Relaxed point defects in CuCd2GaTe4 (I-4)

Each is one defect in a periodic cell, named by the atoms that it adds and removes. Nearby atoms may have rearranged, and its site needn't be the most stable one. Unless it was free, the lattice is the bulk crystal's, which may come from another functional.

One Te vacancy (Cd16Cu8Ga8Te31), relaxed in r2SCAN+rVV10:
63
Lattice="-12.5728 0 0 0 -12.5728 0 18.8591 18.8591 12.3504" pbc="T T T"
Cu -6.34 -6.343 0.024
Cd -9.419 -3.207 0.031
Cd -3.122 -9.395 0.058
Cd -10.068 -9.639 0.678
Te -7.777 -7.939 1.457
Te -1.311 -7.844 1.502
Te -4.901 -4.808 1.516
Te 1.39 -4.787 1.506
Te -7.59 -1.591 1.454
Te -1.413 -1.545 1.543
Te -4.903 1.546 1.509
Ga 0.514 3.065 2.635
Ga 0.01 -3.184 3.048
Ga -6.288 3.169 3.047
Cd -3.084 -6.342 3.092
Cd 3.221 -6.281 3.131
Ga -6.22 -3.167 3.099
Cd -3.094 0.111 3.162
Cd 3.463 -0.314 3.377
Te -1.344 1.892 4.442
Te 1.608 4.553 4.633
Te -1.597 -4.511 4.663
Te 4.713 -4.479 4.704
Te 1.522 -1.764 4.701
Te -4.66 -1.725 4.668
Te 4.685 1.806 4.681
Te -4.679 4.49 4.67
Cu -2.994 3.122 6.074
Cd 0.021 6.294 6.147
Cu 9.437 -3.125 6.184
Cd 6.306 0.025 6.198
Cd -0.087 0.089 6.164
Cu 3.106 3.189 6.178
Cd 6.307 6.28 6.169
Cu 3.106 9.445 6.214
Te 8.155 1.581 7.639
Te 1.754 1.604 7.676
Te 4.523 4.709 7.68
Te 10.823 4.732 7.688
Te 1.695 7.921 7.744
Te 8.057 7.885 7.678
Te 4.524 11.002 7.692
Te 10.836 10.966 7.699
Cd 6.322 3.114 9.186
Cd 12.571 3.157 9.257
Ga 3.124 6.302 9.254
Ga 9.459 6.342 9.301
Cd 6.332 9.478 9.261
Ga 9.428 12.511 9.306
Ga 3.122 12.587 9.276
Cd 12.454 9.386 9.43
Te 7.895 4.836 10.812
Te 14.076 4.959 10.85
Te 4.727 7.713 10.818
Te 11.04 13.937 10.839
Te 4.727 14.003 10.817
Te 7.866 11.131 10.941
Te 14.12 11.181 10.869
Te 10.74 7.802 11.088
Cu 5.992 5.906 11.995
Cu 12.505 6.402 12.29
Cu 6.252 12.583 12.294
Cd 15.664 15.73 12.345
